Relaxed crystal structures

NbBe (Cmcm), relaxed in r2SCAN:
{"group": "Cmcm", "cell": {"a": 3.361, "b": 9.183, "c": 3.447}, "sites": [["Nb", "4c", 0, 0.1519, 0.25], ["Be", "4c", 0, 0.4341, 0.25]]}

ThCo (Cmcm), relaxed in PBEsol:
{"group": "Cmcm", "cell": {"a": 3.683, "b": 10.975, "c": 3.902}, "sites": [["Th", "4c", 0, 0.1335, 0.25], ["Co", "4c", 0, 0.4075, 0.25]]}

PaSi (Cmcm), relaxed in r2SCAN:
{"group": "Cmcm", "cell": {"a": 4.09, "b": 10.516, "c": 3.962}, "sites": [["Pa", "4c", 0, 0.1434, 0.25], ["Si", "4c", 0, 0.4238, 0.25]]}

PaGa (Cmcm), relaxed in r2SCAN:
{"group": "Cmcm", "cell": {"a": 4.262, "b": 10.835, "c": 3.932}, "sites": [["Pa", "4c", 0, 0.1454, 0.25], ["Ga", "4c", 0, 0.4249, 0.25]]}

LaSi (Cmcm), relaxed in PBEsol:
{"group": "Cmcm", "cell": {"a": 4.504, "b": 11.163, "c": 3.935}, "sites": [["La", "4c", 0, 0.1415, 0.25], ["Si", "4c", 0, 0.4323, 0.25]]}

TiNi (Cmcm), relaxed in r2SCAN:
{"group": "Cmcm", "cell": {"a": 2.904, "b": 9.371, "c": 3.975}, "sites": [["Ti", "4c", 0, 0.1422, 0.25], ["Ni", "4c", 0, 0.4147, 0.25]]}

PaNi (Cmcm), relaxed in PBEsol:
{"group": "Cmcm", "cell": {"a": 3.402, "b": 11.066, "c": 3.767}, "sites": [["Pa", "4c", 0, 0.1518, 0.25], ["Ni", "4c", 0, 0.4292, 0.25]]}

PaNi (Cmcm), relaxed in r2SCAN:
{"group": "Cmcm", "cell": {"a": 3.415, "b": 11.169, "c": 3.83}, "sites": [["Pa", "4c", 0, 0.1505, 0.25], ["Ni", "4c", 0, 0.4296, 0.25]]}
